Relaxed crystal structures

MnCuAl2 (P4/mmm), no spin, relaxed in r2SCAN:
{"group": "P4/mmm", "cell": {"a": 2.964, "c": 5.674}, "sites": [["Mn", "1a", 0, 0, 0], ["Cu", "1b", 0, 0, 0.5], ["Al", "2h", 0.5, 0.5, 0.232]]}

Ce2Mn3Cu9As7 (P-6), relaxed in r2SCAN:
{"group": "P-6", "cell": {"a": 9.903, "c": 3.993}, "sites": [["Ce", "1a", 0, 0, 0], ["Ce", "1d", "1/3", "2/3", 0.5], ["Mn", "3j", 0.4429, 0.2085, 0], ["Cu", "3j", 0.0845, 0.7018, 0], ["Cu", "3k", 0.0321, 0.2811, 0.5], ["Cu", "3k", 0.5063, 0.4542, 0.5], ["As", "1f", "2/3", "1/3", 0.5], ["As", "3j", 0.0833, 0.4488, 0], ["As", "3k", 0.2471, 0.2157, 0.5]]}

MnCu2Ag (Fm-3m), relaxed in r2SCAN:
{"group": "Fm-3m", "cell": {"a": 6.054}, "sites": [["Cu", "8c", 0.25, 0.25, 0.25], ["Mn", "4a", 0, 0, 0], ["Ag", "4b", 0.5, 0.5, 0.5]]}
